Relaxed point defects in TeO3 (R-3c)

Each is one defect in a periodic cell, named by the atoms that it adds and removes. Nearby atoms may have rearranged, and its site needn't be the most stable one. Unless it was free, the lattice is the bulk crystal's, which may come from another functional.

Sb in place of one Te atom (O48SbTe15, charge +1), loosely relaxed in r2SCAN:
64
Lattice="-4.9447 -8.5644 0 -9.8894 0 0 -4.9447 -2.8548 -8.7193" pbc="T T T"
Te -12.333 -7.068 -8.702
Te -9.868 -2.874 -8.688
Sb -5.14 -2.848 -8.422
O -13.273 -8.368 -7.661
O -8.342 -8.441 -7.697
O -15.743 -7.284 -7.659
O -15.489 -10.003 -7.618
O -10.628 -9.79 -7.644
O -10.772 -7.162 -7.607
O -8.126 -5.764 -7.633
O -13.024 -5.636 -7.633
O -10.799 -4.129 -7.596
O -8.296 -3.047 -7.606
O -5.883 -4.356 -7.549
O -13.312 -2.949 -7.508
Te -14.825 -8.562 -6.555
Te -9.863 -8.469 -6.539
Te -7.461 -4.378 -6.506
Te -12.368 -4.249 -6.492
O -13.892 -9.867 -5.509
O -8.993 -9.796 -5.459
O -16.396 -8.682 -5.463
O -11.425 -8.658 -5.465
O -14.185 -7.131 -5.455
O -6.703 -2.895 -5.521
O -9.163 -7.083 -5.45
O -11.465 -5.559 -5.395
O -6.584 -5.628 -5.364
O -13.924 -4.451 -5.373
O -9.014 -4.387 -5.423
O -11.683 -2.837 -5.395
Te -12.297 -10.02 -4.46
Te -7.435 -9.943 -4.369
Te -9.869 -5.699 -4.346
Te -4.976 -5.745 -4.327
O -12.939 -8.585 -3.421
O -8.094 -8.533 -3.266
O -10.72 -7.034 -3.291
O -5.595 -4.285 -3.261
O -8.292 -2.72 -3.33
O -3.349 -2.686 -3.271
O -5.826 -1.577 -3.312
O -10.762 -1.488 -3.287
O -5.863 -7.007 -3.205
O -8.346 -5.819 -3.202
O -10.571 -4.3 -3.243
O -13.334 -5.951 -3.141
Te -12.262 -7.246 -2.263
Te -9.882 -2.831 -2.293
Te -4.927 -2.841 -2.197
Te -7.436 -7.14 -2.12
O -14.027 -8.13 -1.42
O -9.046 -1.066 -1.156
O -11.441 -8.478 -1.088
O -9.027 -7.26 -1.06
O -11.771 -5.827 -1.064
O -6.784 -5.65 -1.091
O -4.012 -4.14 -1.126
O -11.421 -2.954 -1.122
O -6.499 -2.957 -1.111
O -4.27 -1.428 -1.086
O -6.608 -8.429 -1.005
O -8.995 -3.926 -1.032
Te -12.347 -4.287 -0.035

Sb in place of one Te atom (O114SbTe37, charge -1), relaxed in r2SCAN:
152
Lattice="0 0 -13.0789 7.417 9.9918 4.3596 12.3617 -1.4274 -4.3596" pbc="T T T"
Te 12.349 1.42 -15.265
O 8.319 0.144 -14.164
O 13.27 0.146 -14.158
O 13.021 2.853 -14.171
O 15.734 4.42 -14.172
O 10.793 1.31 -14.141
Te 4.942 -0.005 -13.079
Te 9.892 0.004 -13.08
Te 12.362 4.278 -13.083
O 1.609 -0.141 -11.962
O 6.516 -0.138 -11.992
O 11.458 -0.137 -11.984
O 4.286 1.427 -11.984
O 9.223 1.426 -11.98
O 14.174 1.426 -11.989
O 6.516 2.996 -11.985
O 11.459 2.997 -11.985
O 8.989 4.139 -11.991
O 13.93 4.141 -11.993
O 11.7 5.706 -11.992
O 16.623 5.694 -11.98
O 13.928 7.276 -11.994
O 16.39 8.423 -11.983
Te 4.947 2.855 -10.895
Te 9.892 2.854 -10.896
Te 14.835 2.853 -10.902
Te 12.363 7.135 -10.903
Te 17.319 7.13 -10.906
O 3.155 -0.01 -9.78
O 8.079 0.002 -9.813
O 13.028 0.001 -9.814
O 5.853 1.566 -9.806
O 10.797 1.568 -9.81
O 3.382 2.715 -9.805
O 8.323 2.715 -9.806
O 13.263 2.717 -9.819
O 5.607 4.28 -9.803
O 10.555 4.28 -9.807
O 15.496 4.277 -9.807
O 8.325 5.823 -9.818
O 13.269 5.847 -9.813
O 5.844 6.986 -9.817
O 10.796 6.993 -9.814
O 15.742 6.995 -9.811
O 8.1 8.528 -9.835
O 13.029 8.561 -9.812
O 17.962 8.564 -9.798
Te 2.475 1.423 -8.72
Te 7.421 1.425 -8.715
Te 12.367 1.427 -8.719
Te 4.943 5.715 -8.719
Te 9.884 5.71 -8.72
Te 14.838 5.711 -8.724
O 13.948 1.3 -7.658
O 1.57 0.138 -7.624
O 6.507 0.138 -7.631
O 11.453 0.147 -7.64
O 4.041 1.291 -7.621
O 8.985 1.284 -7.628
O 6.754 2.852 -7.626
O 11.702 2.859 -7.634
O 4.04 4.418 -7.631
O 8.984 4.417 -7.626
O 13.932 4.425 -7.632
O 6.51 5.566 -7.625
O 11.459 5.569 -7.635
O 16.399 5.57 -7.626
O 9.234 7.127 -7.623
O 14.172 7.138 -7.633
O 6.491 8.669 -7.602
O 11.481 8.694 -7.62
O 16.402 8.707 -7.628
Te 0 0 -6.54
Te 4.943 -0.002 -6.537
Te 9.889 -0.014 -6.533
Te 7.417 4.28 -6.535
Te 12.362 4.284 -6.544
Te 9.89 8.579 -6.546
Te 14.836 8.566 -6.542
O 3.376 -0.143 -5.451
O 8.298 -0.13 -5.459
O 13.288 -0.105 -5.477
O 10.545 1.437 -5.456
O 3.38 2.994 -5.453
O 13.269 2.998 -5.454
O 10.794 4.147 -5.453
O 13.025 5.713 -5.453
O 10.794 7.28 -5.451
O 15.738 7.273 -5.458
O 18.209 8.426 -5.455
O 5.607 1.426 -5.446
O 8.32 2.995 -5.444
O 5.847 4.139 -5.447
O 15.739 4.146 -5.448
O 8.077 5.705 -5.444
O 5.831 7.264 -5.421
O 8.325 8.418 -5.439
O 13.271 8.426 -5.448
Te 14.836 2.849 -4.36
Te 4.941 2.853 -4.355
Te 9.895 2.854 -4.359
Te 7.412 7.137 -4.36
Te 12.358 7.139 -4.364
Te 17.304 7.141 -4.359
O 1.817 0 -3.281
O 6.75 0.003 -3.267
O 4.037 1.569 -3.268
O 8.983 1.571 -3.264
O 13.934 1.578 -3.263
O 6.51 2.717 -3.266
O 11.454 2.741 -3.261
O 4.283 4.288 -3.272
O 9.224 4.284 -3.273
O 14.171 4.284 -3.276
O 6.516 5.847 -3.26
O 11.456 5.85 -3.273
O 16.397 5.849 -3.274
O 8.982 6.996 -3.269
O 13.926 6.998 -3.273
O 6.751 8.564 -3.265
O 11.7 8.562 -3.266
O 16.624 8.575 -3.299
O 11.679 0.036 -3.243
Te 2.46 1.435 -2.173
Te 7.416 1.429 -2.176
Te 4.944 5.712 -2.177
Te 9.887 5.71 -2.183
Te 14.832 5.709 -2.184
O 3.389 0.141 -1.097
O 5.851 1.288 -1.085
O 3.156 2.87 -1.099
O 8.079 2.858 -1.087
O 5.849 4.423 -1.086
O 10.79 4.425 -1.088
O 8.32 5.568 -1.094
O 13.264 5.568 -1.094
O 5.605 7.139 -1.09
O 10.556 7.138 -1.099
O 15.492 7.137 -1.095
O 8.321 8.701 -1.095
O 13.263 8.702 -1.087
O 18.171 8.704 -1.118
Sb 0 0 0
Te 7.418 4.286 0.004
Te 9.887 8.56 0.001
Te 14.837 8.569 0
O 4.045 4.145 1.093
O 6.758 5.711 1.092
O 8.987 7.255 1.062
O 6.509 8.418 1.079
O 11.46 8.42 1.085
Te 7.43 7.144 2.186
